Relaxed structures: amorphous Co61Nb20Ta19

A learned potential made each cell by melting and quenching, and DFT then relaxed it at 0 K.

A cell of the glass, with its volume free (Co61Nb20Ta19), relaxed in r2SCAN:
100
Lattice="11.0468 0 0 0 11.0468 0 0 0 11.0468" pbc="T T T"
Ta 2.547 4.916 0.035
Co 3.222 2.543 0.194
Nb 0.996 7.401 0.25
Ta 4.22 0.351 0.617
Co 3.397 7.333 0.688
Co 2.459 9.587 0.679
Ta 8.565 6.288 0.754
Nb 9.389 3.313 1.125
Co 6.551 10.721 1.076
Co 1.758 0.985 1.186
Co 0.046 5.071 1.372
Nb 11.042 9.904 1.373
Co 8.637 0.763 1.618
Nb 6.621 4.26 1.6
Co 4.137 4.002 1.783
Co 1.683 3.287 2.008
Ta 5.132 8.877 2.013
Co 6.803 7.002 2.139
Co 5.977 1.872 2.172
Co 10.426 7.311 2.198
Nb 8.35 9.078 2.153
Co 1.967 5.754 2.385
Nb 10.946 1.384 2.739
Co 1.924 8.097 2.714
Co 3.536 1.913 2.809
Ta 4.43 6.287 2.778
Co 9.251 5.176 2.913
Co 4.781 11.029 3.216
Ta 2.319 10.55 3.259
Co 7.114 10.954 3.404
Co 11.036 3.791 3.642
Nb 8.146 2.548 3.659
Co 5.441 3.694 3.899
Co 9.334 0.159 3.996
Ta 10.655 9.138 4.041
Co 8.774 7.289 4.1
Ta 2.998 4.155 4.169
Ta 7.226 5.35 4.152
Co 6.317 7.953 4.239
Co 3.847 8.632 4.225
Co 1.53 2.06 4.427
Nb 0.292 6.233 4.355
Co 5.809 1.621 4.669
Co 2.728 6.536 4.744
Co 8.065 9.352 5.016
Co 0.669 0.068 5.18
Co 1.56 8.539 5.198
Co 9.475 4.488 5.333
Ta 5.54 10.121 5.431
Nb 5.091 5.878 5.565
Co 7.71 0.671 5.681
Nb 3.56 1.514 5.693
Nb 10.061 2.07 5.847
Co 2.978 10.298 5.856
Co 7.153 3.22 6.045
Nb 1.217 3.963 6.203
Co 4.818 3.432 6.381
Co 9.701 10.532 6.419
Co 7.947 5.94 6.476
Co 6.623 7.73 6.527
Nb 9.734 7.813 6.491
Nb 3.786 8.027 6.792
Co 3.218 5.275 6.895
Co 1.382 6.844 6.864
Co 1.621 1.225 7.205
Co 5.722 1.178 7.175
Co 10.46 5.558 7.264
Ta 1.069 9.664 7.461
Ta 7.417 9.757 7.661
Ta 8.541 4.134 7.969
Ta 8.106 1.346 8.051
Nb 5.748 5.395 8.205
Ta 4.108 10.578 8.163
Nb 0.113 2.798 8.409
Ta 3.262 3.278 8.446
Co 10.447 0.415 8.47
Co 6.207 3.034 8.496
Co 9.642 9.14 8.503
Co 1.379 5.028 8.729
Co 5.607 8.222 8.693
Co 0.216 7.424 8.829
Ta 8.12 7.065 8.947
Nb 3.208 6.647 9.041
Co 2.578 9.008 9.433
Co 4.598 1.535 9.523
Ta 1.857 0.649 9.732
Co 6.229 10.694 9.661
Co 9.207 2.46 9.942
Nb 10.351 5.214 9.988
Co 0.351 9.707 9.997
Co 7.569 4.454 10.275
Nb 8.747 10.512 10.427
Co 4.968 3.975 10.45
Co 4.67 9.097 10.602
Ta 6.813 1.929 10.768
Co 9.69 8.145 10.752
Co 0.761 3.075 10.853
Nb 5.583 6.456 10.924
Co 7.077 8.496 10.946
Co 10.675 1.004 10.998

A cell of the glass, with its volume free (Co61Nb20Ta19), relaxed in r2SCAN:
100
Lattice="11.0422 0 0 0 11.0422 0 0 0 11.0422" pbc="T T T"
Co 3.696 2.092 0.242
Ta 3.844 6.583 0.185
Co 10.051 7.303 0.17
Co 9.632 3.184 0.312
Co 7.86 8.674 0.509
Co 2.901 9.111 0.505
Ta 2.037 0.453 0.566
Nb 10.219 0.623 0.875
Ta 5.511 8.991 0.905
Co 3.589 4.231 1.052
Co 7.641 1.921 1.346
Ta 7.628 4.46 1.29
Co 5.157 0.556 1.406
Co 1.163 3.022 1.375
Co 6.273 6.724 1.534
Co 5.549 3.067 1.634
Ta 10.737 5.094 1.553
Nb 1.134 7.681 1.739
Co 9.9 9.259 1.712
Nb 7.698 10.682 2.142
Nb 8.738 7.279 2.445
Co 3.893 7.568 2.396
Co 1.015 10.023 2.426
Nb 2.323 5.411 2.689
Ta 9.676 2.549 2.778
Ta 3.225 2.493 2.876
Nb 3.504 9.939 2.921
Co 1.071 1.218 3.079
Nb 5.061 5.035 3.135
Co 10.056 10.966 3.43
Co 5.642 1.676 3.482
Co 9.344 4.887 3.457
Co 7.23 3.381 3.68
Co 7.325 5.785 3.664
Co 0.685 3.586 3.801
Co 5.89 10.447 3.833
Ta 5.99 7.925 3.867
Co 10.651 8.573 3.919
Co 8.295 9.34 4.083
Co 1.994 8.064 4.24
Ta 0.215 6.08 4.455
Co 3.689 0.709 4.564
Ta 7.838 1.154 4.677
Co 3.834 6.769 4.714
Co 10.611 1.629 5
Co 2.643 4.496 4.968
Nb 1.349 10.447 4.994
Co 1.955 2.13 5.271
Co 4.225 9.566 5.361
Nb 4.813 3.036 5.451
Nb 8.785 7.18 5.514
Nb 9.178 3.845 5.612
Ta 6.481 5.414 5.874
Nb 9.847 10.106 5.905
Co 5.61 0.725 6.018
Co 0.555 3.872 6.224
Ta 7.001 9.744 6.199
Co 5.422 7.769 6.315
Co 0.386 7.976 6.27
Co 4.096 5.572 6.608
Co 1.764 6.01 6.636
Co 8.855 1.348 6.818
Ta 3.04 0.387 7.012
Co 10.456 5.838 7.111
Ta 2.964 8.253 7.116
Nb 0.268 1.507 7.36
Ta 7.046 2.855 7.385
Nb 2.8 3.398 7.434
Co 7.582 7.695 7.529
Co 8.144 5.35 7.741
Co 0.591 9.743 7.749
Co 4.877 9.965 7.715
Co 9.829 3.511 8.023
Co 4.733 1.767 8.12
Co 6.794 0.464 8.248
Co 9.053 10.437 8.204
Co 5.264 4.205 8.393
Co 1.008 4.721 8.532
Ta 5.465 6.668 8.503
Nb 9.761 7.937 8.473
Co 3.099 5.917 8.762
Co 2.481 1.407 9.201
Ta 6.827 9.196 9.245
Co 2.357 9.947 9.225
Co 0.209 0.198 9.506
Nb 8.873 1.576 9.47
Nb 1.352 7.465 9.548
Co 4.127 8.381 9.544
Co 7.813 3.983 9.699
Co 3.264 3.795 9.833
Nb 9.997 5.248 9.768
Nb 4.517 10.954 9.957
Nb 0.707 2.746 10.056
Ta 6.094 2.361 10.301
Ta 7.564 6.583 10.358
Co 9.389 9.806 10.374
Co 7.16 0.042 10.756
Co 5.595 4.863 10.771
Co 1.607 5.266 10.919
Co 0.533 9.407 10.96

A cell of the glass, with its volume free (Co61Nb20Ta19), relaxed in r2SCAN:
100
Lattice="11.0577 0 0 0 11.0577 0 0 0 11.0577" pbc="T T T"
Ta 4.273 6.439 0.064
Co 9.088 0.584 0.335
Co 2.759 0.312 0.394
Co 4.195 3.86 0.572
Co 9.106 5.039 0.597
Co 3.347 8.649 0.566
Co 8.626 7.645 0.765
Co 7.299 9.778 1.115
Ta 6.86 1.155 1.342
Co 2.189 2.775 1.3
Ta 0.2 1.204 1.471
Co 4.417 1.583 1.469
Co 1.359 7.03 1.513
Co 9.075 2.684 1.58
Ta 0.106 4.352 1.789
Co 5.551 8.004 1.782
Co 6.58 3.523 1.861
Nb 7.227 6.086 1.905
Ta 9.865 9.532 1.861
Ta 1.655 9.704 1.905
Co 2.666 5.123 2.016
Co 4.96 5.526 2.334
Nb 4.549 10.274 2.39
Co 9.102 0.499 2.799
Nb 10.038 6.767 2.823
Co 4.071 3.419 2.914
Co 8.771 4.5 3.023
Nb 3.465 7.564 2.976
Ta 7.413 8.511 3.301
Ta 2.474 1.199 3.445
Co 6.733 10.934 3.424
Co 10.574 2.466 3.637
Co 1.647 3.622 3.663
Co 1.268 5.97 3.759
Co 0.878 8.3 3.781
Nb 8.025 2.248 3.991
Nb 5.26 1.677 4.117
Nb 6.418 4.55 4.345
Co 3.592 5.246 4.297
Nb 0.132 10.901 4.268
Co 5.616 6.969 4.534
Co 2.597 9.903 4.54
Co 8.316 6.48 4.635
Co 9.716 8.568 4.648
Ta 5.072 9.535 5.079
Nb 8.38 10.455 5.096
Co 3.409 3.015 5.239
Ta 9.882 4.417 5.191
Co 11.007 6.755 5.505
Nb 2.833 7.452 5.643
Co 0.884 2.421 5.664
Co 3.67 0.517 5.93
Co 6.609 0.733 5.999
Co 7.234 8.379 5.991
Ta 1.68 4.814 6.066
Co 0.807 9.018 6.127
Co 7.131 3.235 6.199
Ta 9.447 1.73 6.38
Co 10.211 10.488 6.633
Nb 4.553 5.04 6.677
Nb 7.357 5.815 6.807
Co 5.163 7.706 6.919
Ta 1.38 0.428 7.203
Ta 5.04 2.246 7.217
Ta 9.336 8.051 7.215
Co 3.185 9.391 7.207
Co 10.017 5.653 7.448
Co 2.64 2.713 7.518
Co 8.113 10.437 7.723
Co 8.732 3.76 7.938
Ta 0.916 7.168 7.949
Nb 5.563 10.336 7.864
Nb 0.112 3.225 7.997
Co 7.387 1.682 8.118
Co 3.318 6.63 8.074
Co 6.972 8.164 8.397
Co 6.442 4.014 8.546
Co 1.964 4.814 8.565
Co 10.937 9.406 8.607
Co 3.571 0.564 8.704
Co 5.671 6.191 8.882
Nb 10.05 0.783 9.112
Co 4.472 8.27 9.225
Co 4.092 4.262 9.303
Ta 8.336 6.132 9.583
Ta 2.168 9.602 9.579
Co 10.888 5.269 9.757
Co 7.213 0.378 9.942
Nb 1.833 1.937 9.886
Nb 5.177 2.032 10.049
Nb 8.593 9.361 10.007
Co 2.075 6.964 10.178
Nb 8.166 2.989 10.281
Co 10.753 3.03 10.713
Co 6.508 7.747 10.664
Nb 5.165 10.16 10.728
Ta 10.838 7.646 10.779
Co 1.958 4.704 10.908
Co 6.313 4.814 10.87
Co 0.182 10.362 10.897

A cell of the glass, with its volume free (Co61Nb20Ta19), relaxed in r2SCAN:
100
Lattice="11.044 0 0 0 11.044 0 0 0 11.044" pbc="T T T"
Co 7.259 5.189 0.036
Ta 1.811 0.169 0.14
Co 4.846 6.411 0.101
Co 6.053 1.222 0.223
Nb 10.707 2.847 0.23
Co 10.389 10.999 0.296
Co 3.084 5.098 0.665
Co 4.423 8.742 0.668
Co 9.879 5.444 0.786
Ta 6.638 9.906 0.818
Co 4.136 10.987 0.98
Ta 3.69 2.485 1.419
Ta 10.927 7.929 1.387
Co 1.545 3.644 1.496
Nb 8.066 7.244 1.647
Nb 8.682 1.275 1.69
Co 6.334 2.905 1.772
Co 0.995 5.786 1.927
Co 2.187 9.307 1.861
Co 8.901 9.818 1.882
Co 0.534 1.507 1.971
Nb 5.354 5.122 2.175
Co 5.663 7.552 2.158
Nb 8.259 4.25 2.251
Nb 3.002 7.098 2.557
Co 10.593 3.635 2.752
Nb 5.795 0.619 2.907
Co 2.897 0.39 2.982
Co 4.447 9.456 2.966
Nb 0.27 10.518 2.977
Co 9.912 6.063 3.108
Co 3.056 4.739 3.201
Co 6.939 9.166 3.343
Co 9.297 8.347 3.641
Co 4.636 2.644 3.669
Co 7.76 2.139 3.802
Ta 1.915 2.454 3.826
Co 0.689 7.69 3.832
Co 7.489 6.456 3.908
Co 8.745 10.833 3.967
Co 6.42 4.116 4.148
Ta 0.798 4.998 4.474
Nb 10.142 1.892 4.56
Co 8.892 4.291 4.694
Nb 5.075 7.158 4.684
Ta 2.54 9.239 4.707
Co 6.838 0.131 5.096
Co 2.721 6.575 5.094
Co 5.144 9.549 5.195
Nb 4.077 0.947 5.339
Co 1.554 0.453 5.438
Nb 10.51 9.716 5.404
Nb 3.826 4.089 5.484
Ta 9.675 6.634 5.589
Ta 7.662 8.729 5.726
Nb 6.758 2.44 6.027
Ta 6.942 5.391 6.183
Co 1.447 2.894 6.252
Co 0.806 7.542 6.276
Ta 9.818 3.801 6.826
Co 4.378 5.824 6.946
Co 10.895 1.206 6.997
Co 3.523 10.33 7.024
Nb 8.54 0.262 7.056
Co 5.702 8.081 7.101
Nb 1.65 5.299 7.222
Co 1.161 9.821 7.178
Co 5.891 10.731 7.162
Ta 3.18 7.896 7.446
Co 4.494 1.677 7.609
Co 8.097 6.925 7.605
Co 5.418 3.872 7.84
Ta 9.952 8.733 7.886
Co 10.385 5.929 7.965
Ta 2.066 1.139 8.188
Co 3.173 3.545 8.15
Co 7.603 4.112 8.505
Co 0.556 3.349 8.567
Co 1.099 7.414 8.741
Nb 6.605 1.618 8.836
Nb 7.213 9.219 8.824
Ta 6.062 6.191 8.878
Co 10.887 10.832 9.037
Ta 9.544 1.842 9.076
Co 3.333 5.744 9.246
Co 2.262 9.704 9.187
Co 4.666 8.133 9.432
Ta 4.552 10.507 9.476
Co 9.511 4.338 9.673
Nb 9.083 6.811 9.922
Co 3.898 1.666 10.097
Co 8.164 0.179 10.249
Co 2.252 3.268 10.257
Ta 0.809 5.407 10.276
Co 0.303 8.932 10.287
Nb 5.17 3.838 10.366
Co 9.012 9.086 10.699
Co 7.835 2.883 10.799
Ta 2.499 7.696 10.765
Co 6.73 7.739 10.788
